Relaxed structures from a DFT study of an adlayer of acac on Si-terminated PtSi(011) (axes b < a < c)

They can include metastable forms and reference structures, such as a clean host or a free molecule. Learned potentials proposed many of the starting structures, and made any amorphous part.

A slab (C40H56O16Pt48Si48), relaxed in rev-vdW-DF2 with the first 48 atoms held:
208
Lattice="13.2958 0 0 -5.9615 11.8844 0 0 0 27.5" pbc="T T F"
Si 6.135 1.099 6
Si 12.101 1.52 6
Si 1.321 4.07 6
Si 7.286 4.491 6
Si -3.494 7.041 6
Si 2.472 7.462 6
Si 4.988 10.012 6
Si -2.342 10.433 6
Pt 3.877 0.831 6.859
Pt 8.06 2.352 6.859
Pt -0.938 3.802 6.859
Pt 3.245 5.323 6.859
Pt 7.544 6.773 6.859
Pt -1.569 8.294 6.859
Pt 2.729 9.744 6.859
Pt 6.912 11.265 6.859
Pt 10.164 0.376 7.21
Pt 1.167 1.826 7.21
Pt 5.35 3.347 7.21
Pt 9.648 4.797 7.21
Pt 0.535 6.318 7.21
Pt 4.834 7.768 7.21
Pt -4.279 9.289 7.21
Pt 0.019 10.739 7.21
Si 7.906 0.108 8.069
Si 10.422 2.658 8.069
Si 3.091 3.079 8.069
Si 5.607 5.629 8.069
Si -1.723 6.051 8.069
Si 0.793 8.601 8.069
Si 6.758 9.022 8.069
Si -4.021 11.572 8.069
Si 4.608 0.151 9.099
Si 7.124 2.701 9.099
Si -0.206 3.122 9.099
Si 2.31 5.672 9.099
Si 8.275 6.093 9.099
Si -2.505 8.643 9.099
Si 3.461 9.065 9.099
Si 5.977 11.615 9.099
Pt 0.567 0.984 9.958
Pt 4.866 2.433 9.958
Pt 9.049 3.955 9.958
Pt 0.051 5.405 9.958
Pt 4.234 6.926 9.958
Pt 8.533 8.376 9.958
Pt -0.58 9.897 9.958
Pt 3.719 11.347 9.958
Pt 6.938 0.452 10.234
Pt -2.68 6.394 10.216
Pt -3.283 10.881 10.185
Pt 11.165 1.964 10.346
Pt 2.11 3.437 10.254
Pt 6.383 4.941 10.296
Pt 1.55 7.899 10.303
Pt 5.801 9.363 10.297
Si 2.857 1.289 11.047
Si 4.128 4.619 11.036
Si -0.697 7.564 11.045
Si 8.899 1.698 11.09
Si 6.557 7.232 11.148
Si 1.741 10.204 11.09
Si 7.751 10.575 11.124
Si -1.992 4.26 11.214
Si 5.543 1.655 12.248
Si -1.549 10.103 12.22
Si -0.558 1.134 12.296
Si 0.582 4.536 12.315
Si 3.137 7.13 12.272
Si 9.153 7.634 12.318
Si 4.38 10.47 12.288
Si 8.07 4.197 12.474
Pt -3.839 9.973 12.81
Pt 10.009 5.477 12.933
Pt 1.456 2.316 12.975
Pt 0.377 11.291 12.981
Pt 3.634 0.472 13.142
Pt 10.41 0.859 13.128
Pt 7.774 1.892 13.127
Pt 5.672 3.963 13.066
Pt 2.944 4.825 13.073
Pt -1.755 7.83 13.13
Pt 5.114 8.264 13.051
Pt 0.827 6.805 13.185
Pt 2.396 9.314 13.227
Pt 7.248 6.474 13.329
Pt 6.708 10.689 13.314
Pt -1.343 3.375 13.421
Si 1.372 0.081 14.009
Si 3.718 2.737 14.092
Si 4.92 6.044 14.067
Si 0.163 9.062 14.108
Si -1.152 5.658 14.213
Si 2.501 11.619 14.172
Si 7.179 8.625 14.665
H -2.326 9.359 14.803
Si 10.345 2.442 14.939
H 12.684 1.16 15.178
H 5.78 0.548 15.439
H 6.88 1.928 15.41
H 1.979 4.807 15.443
H -3.407 7.127 15.433
O 8.734 9.091 15.358
H 1.005 3.349 15.504
O 4.709 5.905 15.688
H 4.168 9.092 15.65
O 1.639 0.233 15.761
O 3.678 2.683 15.793
O 9.192 3.35 15.786
H 9.585 5.462 15.77
O -0.08 9.479 15.773
H 5.224 10.479 15.799
O -1.079 5.769 15.922
C -2.393 9.454 15.886
O 2.385 11.555 15.884
H 2.538 7.194 16.001
C 6.436 1.165 16.079
C 1.645 4.003 16.126
C 12.777 0.908 16.235
C 9.908 6.397 16.248
O 6.6 8.191 16.243
C -3.707 9.325 16.326
O 10.53 1.401 16.363
C 4.729 9.686 16.392
C -1.169 9.576 16.524
C 7.478 0.308 16.704
C 0.735 0.52 16.669
C 2.79 3.225 16.665
H 5.81 1.649 16.831
C -2.012 6.222 16.786
H 1.039 4.441 16.927
C 4.161 6.198 16.89
C 3.002 6.901 16.95
C 11.599 0.948 16.958
H 7.001 3.579 16.99
H 9.173 6.654 17.02
C 5.748 8.829 17.046
C 9.09 3.521 17.149
H 4.024 10.114 17.11
H 11.254 3.637 17.331
C 7.849 3.666 17.671
C -4.169 9.376 17.723
H 5.007 4.496 17.797
H 6.033 5.927 17.828
H 8.092 9.731 17.776
C 4.996 5.583 17.948
O 1.095 7.774 17.92
C 2.914 3.079 18.019
C 10.351 3.572 17.953
C -0.939 9.863 17.96
C 7.453 0.197 18.072
H 2.243 0.296 18.148
C 1.167 0.48 18.093
C -1.754 6.44 18.11
C 2.215 7.287 18.111
H 9.087 8.353 18.132
H 0.111 9.686 18.203
H -1.214 10.912 18.173
O 4.323 1.188 18.344
H -3.511 9.985 18.348
C 11.4 0.471 18.355
C 5.798 8.714 18.423
H 6.682 0.83 18.516
H 5.838 11.34 18.494
H 10.331 0.457 18.586
H 0.934 1.444 18.566
H 10.431 2.696 18.607
H 2.212 3.693 18.591
H 10.346 4.453 18.595
H -2.581 6.913 18.648
H -1.557 9.2 18.58
O 0.051 4.989 18.677
H -5.333 11.588 18.65
C 3.735 2.177 18.807
O 2.992 10.351 18.806
O 7.588 7.18 18.873
H 5.007 9.262 18.935
H 4.656 5.777 18.965
C -0.699 5.929 18.971
C 2.131 11.212 19.037
H 11.924 1.136 19.059
C 7.484 3.727 19.089
C 6.679 7.933 19.266
O 6.345 3.375 19.419
C 2.7 7.114 19.536
H 3.73 7.468 19.665
H 2.652 6.051 19.823
H 8.892 5.168 19.901
C 8.421 4.213 20.178
H 2.037 7.69 20.192
C 3.695 2.41 20.304
H -0.514 7.599 20.328
H 9.212 3.478 20.389
C -0.685 6.513 20.374
H 3.864 3.469 20.547
H 0.549 11.148 20.509
C 1.622 11.398 20.459
H 2.695 2.136 20.684
H 7.668 0.568 20.77
H 4.456 1.795 20.797
C 6.436 8.042 20.765
H -1.661 6.35 20.861
H 0.101 6.038 20.971
H 5.706 8.816 21.037
H 7.822 4.353 21.086
H 6.075 7.068 21.133
H 2.183 10.752 21.146
H 7.393 8.238 21.271

A slab (C40H56O16Pt48Si48), relaxed in rev-vdW-DF2 with the first 48 atoms held:
208
Lattice="13.2958 0 0 -5.9615 11.8844 0 0 0 27.5" pbc="T T F"
Si 6.135 1.099 6
Si 12.101 1.52 6
Si 1.321 4.07 6
Si 7.286 4.491 6
Si -3.494 7.041 6
Si 2.472 7.462 6
Si 4.988 10.012 6
Si -2.342 10.433 6
Pt 3.877 0.831 6.859
Pt 8.06 2.352 6.859
Pt -0.938 3.802 6.859
Pt 3.245 5.323 6.859
Pt 7.544 6.773 6.859
Pt -1.569 8.294 6.859
Pt 2.729 9.744 6.859
Pt 6.912 11.265 6.859
Pt 10.164 0.376 7.21
Pt 1.167 1.826 7.21
Pt 5.35 3.347 7.21
Pt 9.648 4.797 7.21
Pt 0.535 6.318 7.21
Pt 4.834 7.768 7.21
Pt -4.279 9.289 7.21
Pt 0.019 10.739 7.21
Si 7.906 0.108 8.069
Si 10.422 2.658 8.069
Si 3.091 3.079 8.069
Si 5.607 5.629 8.069
Si -1.723 6.051 8.069
Si 0.793 8.601 8.069
Si 6.758 9.022 8.069
Si -4.021 11.572 8.069
Si 4.608 0.151 9.099
Si 7.124 2.701 9.099
Si -0.206 3.122 9.099
Si 2.31 5.672 9.099
Si 8.275 6.093 9.099
Si -2.505 8.643 9.099
Si 3.461 9.065 9.099
Si 5.977 11.615 9.099
Pt 0.567 0.984 9.958
Pt 4.866 2.433 9.958
Pt 9.049 3.955 9.958
Pt 0.051 5.405 9.958
Pt 4.234 6.926 9.958
Pt 8.533 8.376 9.958
Pt -0.58 9.897 9.958
Pt 3.719 11.347 9.958
Pt 6.925 0.449 10.227
Pt 6.368 4.956 10.205
Pt 1.545 7.923 10.199
Pt -3.277 10.902 10.191
Pt 2.117 3.432 10.31
Pt -2.667 6.384 10.252
Pt 5.803 9.358 10.305
Pt 11.174 1.964 10.367
Si 2.858 1.297 11.13
Si 8.917 1.675 11.063
Si 4.12 4.609 11.096
Si -0.711 7.569 11.08
Si 1.735 10.204 11.094
Si 7.757 10.581 11.106
Si 6.572 7.22 11.154
Si -1.949 4.259 11.278
Si 3.22 7.038 12.239
Si -1.564 10.038 12.244
Si 12.717 1.128 12.313
Si 5.476 1.715 12.295
Si 9.17 7.606 12.327
Si 4.384 10.496 12.298
Si 8.153 4.119 12.378
Si 0.62 4.554 12.366
Pt 5.815 4.083 12.836
Pt 0.963 6.908 12.808
Pt -3.82 9.955 12.801
Pt 7.737 1.801 13.047
Pt 9.97 5.437 12.977
Pt 0.318 11.245 12.982
Pt 1.373 2.271 13.072
Pt 5.081 8.252 13.055
Pt 10.443 0.878 13.238
Pt 3.013 4.645 13.218
Pt -1.732 7.705 13.223
Pt 2.427 9.373 13.236
Pt 3.622 0.557 13.273
Pt 6.714 10.64 13.284
Pt 7.243 6.525 13.355
Pt -1.289 3.485 13.544
Si 0.182 8.954 14.048
Si -4.601 11.877 14.04
Si 4.914 6.004 14.087
Si 2.472 11.659 14.202
Si 3.412 2.656 14.66
Si -1.469 5.623 14.7
Si 7.179 8.624 14.671
H 7.205 3.347 14.829
H 2.346 6.434 14.806
H -2.309 9.462 14.833
Si 10.625 2.339 15.113
H 6.009 1.087 15.335
H 12.531 0.549 15.363
O 4.929 3.17 15.374
O 0.096 6.136 15.407
O 8.743 9.018 15.428
H 8.664 5.308 15.609
H 5.075 10.402 15.594
H -0.562 11.372 15.568
O 9.332 3.204 15.73
H 1.128 4.104 15.73
H 9.32 6.889 15.672
H 0.322 2.592 15.77
O 4.622 6.179 15.826
O 0.002 9.136 15.805
H 3.939 9.086 15.785
O -4.384 11.713 15.787
C 7.104 3.289 15.916
C 2.293 6.412 15.893
C -2.338 9.244 15.9
O 2.275 11.675 15.945
C 5.854 0.33 16.105
O 6.526 8.273 16.247
O 2.896 2.247 16.292
O -2.011 5.307 16.337
C 9.012 6.064 16.322
C 12.738 0.422 16.431
C 0.785 3.336 16.433
C 5.781 3.298 16.35
C 0.973 6.305 16.355
C -3.638 8.992 16.36
C 4.625 9.744 16.355
C 3.507 6.294 16.539
C -1.113 9.162 16.535
C 8.297 3.113 16.566
O 10.837 1.655 16.721
C 1.191 11.821 16.725
C -5.255 11.858 16.753
H 5.132 0.679 16.855
H 8.185 6.359 16.978
C 5.651 8.904 17.019
C 1.958 2.726 17.094
H 0.031 3.72 17.129
C 10.2 5.56 17.051
H 4.048 10.33 17.074
C 11.783 0.948 17.279
C 5.37 3.492 17.759
H 4.3 3.695 17.834
C 0.558 6.347 17.782
C -3.969 8.66 17.771
H -0.526 6.442 17.868
H 8.25 8.581 17.913
C 8.489 2.876 18.024
C 3.684 6.263 18.022
H -3.519 7.695 18.046
C -0.905 9.18 18.016
H -3.693 11.455 18.137
C -4.781 11.568 18.13
C 1.182 11.656 18.094
H 5.952 4.315 18.202
H 0.166 9.18 18.24
H 7.993 1.935 18.31
H 5.574 2.576 18.337
H 9.548 2.82 18.275
H 0.834 5.407 18.285
H 4.74 6.136 18.271
H 1.07 7.164 18.308
C 10.175 5.395 18.422
C 5.663 8.772 18.397
H -1.352 10.094 18.44
C 2.056 2.675 18.472
H 3.094 5.445 18.465
H 3.326 7.207 18.461
H -1.387 8.321 18.503
H -3.537 9.396 18.456
H -5.283 10.665 18.505
H 0.202 11.86 18.532
H 8.018 3.688 18.598
H 0.915 0.503 18.802
C 11.732 0.891 18.764
O 6.959 6.799 18.821
O 3.377 11.062 18.849
O 3.849 1.148 18.89
O -1.167 4.103 18.926
H 9.245 5.719 18.896
H 4.967 9.435 18.914
H 1.241 3.176 19.002
H 10.711 1.096 19.098
C 2.175 11.27 19.067
H 6.075 11.796 19.149
H 12.39 1.68 19.171
C 6.341 7.804 19.226
C 3.032 1.994 19.296
C -2.18 4.726 19.29
H 0.868 10.358 20.544
C 1.643 11.14 20.49
C 6.174 8.001 20.727
H 7.123 0.193 20.811
C 3.022 2.364 20.771
C 10.745 4.731 20.767
H 3.649 3.261 20.915
H 9.991 3.946 20.95
H 6.072 9.059 21.006
H 2.014 2.609 21.136
H 10.3 5.687 21.081
H 5.257 7.481 21.055
H 2.464 10.89 21.172
H 7.022 7.545 21.254
H 3.455 1.548 21.364
H -1.665 4.504 21.373

A slab (C40H56O16Pt48Si48), relaxed in rev-vdW-DF2 with the first 48 atoms held:
208
Lattice="13.2958 0 0 -5.9615 11.8844 0 0 0 27.5" pbc="T T F"
Si 6.135 1.099 6
Si 12.101 1.52 6
Si 1.321 4.07 6
Si 7.286 4.491 6
Si -3.494 7.041 6
Si 2.472 7.462 6
Si 4.988 10.012 6
Si -2.342 10.433 6
Pt 3.877 0.831 6.859
Pt 8.06 2.352 6.859
Pt -0.938 3.802 6.859
Pt 3.245 5.323 6.859
Pt 7.544 6.773 6.859
Pt -1.569 8.294 6.859
Pt 2.729 9.744 6.859
Pt 6.912 11.265 6.859
Pt 10.164 0.376 7.21
Pt 1.167 1.826 7.21
Pt 5.35 3.347 7.21
Pt 9.648 4.797 7.21
Pt 0.535 6.318 7.21
Pt 4.834 7.768 7.21
Pt -4.279 9.289 7.21
Pt 0.019 10.739 7.21
Si 7.906 0.108 8.069
Si 10.422 2.658 8.069
Si 3.091 3.079 8.069
Si 5.607 5.629 8.069
Si -1.723 6.051 8.069
Si 0.793 8.601 8.069
Si 6.758 9.022 8.069
Si -4.021 11.572 8.069
Si 4.608 0.151 9.099
Si 7.124 2.701 9.099
Si -0.206 3.122 9.099
Si 2.31 5.672 9.099
Si 8.275 6.093 9.099
Si -2.505 8.643 9.099
Si 3.461 9.065 9.099
Si 5.977 11.615 9.099
Pt 0.567 0.984 9.958
Pt 4.866 2.433 9.958
Pt 9.049 3.955 9.958
Pt 0.051 5.405 9.958
Pt 4.234 6.926 9.958
Pt 8.533 8.376 9.958
Pt -0.58 9.897 9.958
Pt 3.719 11.347 9.958
Pt 11.172 1.986 10.217
Pt 6.362 4.944 10.192
Pt 1.537 7.934 10.223
Pt 6.946 0.452 10.302
Pt 2.126 3.424 10.302
Pt -2.678 6.393 10.312
Pt 5.775 9.374 10.267
Pt -3.257 10.874 10.317
Si 7.789 10.549 11.039
Si 8.931 1.632 11.1
Si -1.917 4.261 11.148
Si 4.112 4.613 11.073
Si 6.539 7.234 11.078
Si -0.71 7.601 11.123
Si 2.893 1.297 11.155
Si 1.729 10.206 11.19
Si -0.424 1.194 12.242
Si 8.058 4.065 12.247
Si 5.505 1.623 12.321
Si 0.701 4.664 12.324
Si 3.208 7.101 12.269
Si 9.188 7.523 12.286
Si -1.683 10.06 12.34
Si 4.316 10.603 12.346
Pt 5.786 3.966 12.809
Pt 10.625 1.081 12.87
Pt 0.968 7.048 12.883
Pt 5.11 8.294 13.021
Pt 0.259 11.24 13.046
Pt 1.45 2.339 13.079
Pt 9.912 5.291 13.082
Pt 6.672 10.71 13.098
Pt 7.875 1.692 13.24
Pt 3.049 4.679 13.191
Pt 7.226 6.383 13.194
Pt -3.956 9.784 13.158
Pt 3.563 0.507 13.33
Pt -1.211 3.557 13.333
Pt -1.786 7.697 13.264
Pt 2.434 9.525 13.418
Si 4.957 5.977 14.039
Si 1.305 0.041 14.108
Si 9.771 3.039 14.113
Si 0.112 9.017 14.131
Si 7.329 8.604 14.175
Si 3.396 2.677 14.703
Si -1.331 5.672 14.664
H 7.215 3.354 14.798
Si 2.309 11.672 14.761
H 12.129 0.337 14.866
H 2.452 6.15 14.861
O 9.877 0.123 15.443
O 4.963 3.099 15.361
O 0.227 6.083 15.407
H 5.5 0.795 15.454
H 5.073 9.954 15.49
H 0.192 2.253 15.568
H 0.744 3.881 15.577
O -0.401 9.153 15.746
O 1.079 0.024 15.818
O 9.482 3.186 15.842
O 4.756 6.09 15.786
H 9.101 6.718 15.803
C 7.15 3.335 15.883
C 2.42 6.021 15.944
H -2.811 7.827 15.865
H 4.297 8.444 15.858
O 7.184 8.404 15.882
C 12.074 0.272 15.957
C 0.498 3.053 16.249
O -1.98 5.29 16.231
H 2.018 8.49 16.205
H -1.144 11.217 16.151
O 2.812 2.384 16.307
C 5.832 3.248 16.332
C 4.926 9.235 16.295
C 5.308 0.286 16.405
C 10.746 0.312 16.399
C 1.091 5.965 16.393
O 1.692 11.594 16.378
C -3.445 7.163 16.48
C -0.016 0.035 16.579
C 8.362 3.275 16.55
C 3.659 6.04 16.551
C 6.202 8.629 16.765
H -0.354 3.3 16.89
H 4.591 0.831 17.029
C 1.703 2.635 17.006
C 0.081 8.997 16.984
C 6.58 0.018 17.114
C -2.655 6.063 17.079
C 1.547 8.786 17.149
H 4.368 9.68 17.129
H 9.336 7.766 17.225
O -2.773 9.979 17.23
H 2.02 9.714 17.495
C 5.401 3.343 17.747
C 10.351 0.588 17.797
H 4.32 3.465 17.819
C 0.601 5.836 17.78
H 9.285 0.8 17.866
H 0.025 4.909 17.896
H 1.749 8.05 17.935
C 8.527 3.288 18.026
C 3.917 6.109 18.02
H -0.113 6.647 17.999
C -5.734 11.605 18.014
C 6.312 8.318 18.099
C -0.73 9.086 18.084
H 10.949 1.425 18.19
H 5.938 4.165 18.239
H 4.987 6.017 18.214
O 7.59 6.324 18.219
C -2.097 9.57 18.179
H -4.655 11.517 18.183
H 5.658 2.417 18.282
H 9.573 3.126 18.287
H 7.09 10.642 18.266
C 1.645 2.524 18.374
H 8.2 4.27 18.407
C -2.665 5.845 18.441
H 3.575 7.083 18.409
H 4.579 11.592 18.432
C 6.613 0.054 18.492
H 7.896 2.512 18.488
H 1.411 5.848 18.513
H 3.372 5.322 18.559
H -0.212 0.492 18.663
H 5.547 8.785 18.729
H 0.697 2.856 18.804
O -1.5 3.777 18.773
C 7.097 7.312 18.78
H 5.671 0.394 18.93
O 3.578 1.266 19.02
H -3.262 6.565 18.999
H -0.22 8.905 19.034
C -2.128 4.76 19.219
O 2.591 10.726 19.241
C 2.56 1.908 19.314
H -3.76 9.495 19.547
C 1.596 11.435 19.469
C -2.671 9.636 19.59
H -2.479 10.648 19.988
C 7.153 7.428 20.296
H -2.221 8.899 20.271
H 7.375 8.456 20.62
C 10.86 4.816 20.708
H 7.902 6.735 20.697
H 6.169 7.163 20.721
C 2.136 2.011 20.773
H 9.819 4.49 20.872
C 1.241 11.771 20.912
H 7.025 0.967 21.035
H 1.286 1.33 20.955
H 1.791 3.025 21.027
H -2.347 5.836 21.11
H 0.304 11.264 21.194
H -1.77 4.134 21.251
H 2.967 1.716 21.424
H 2.046 11.443 21.579
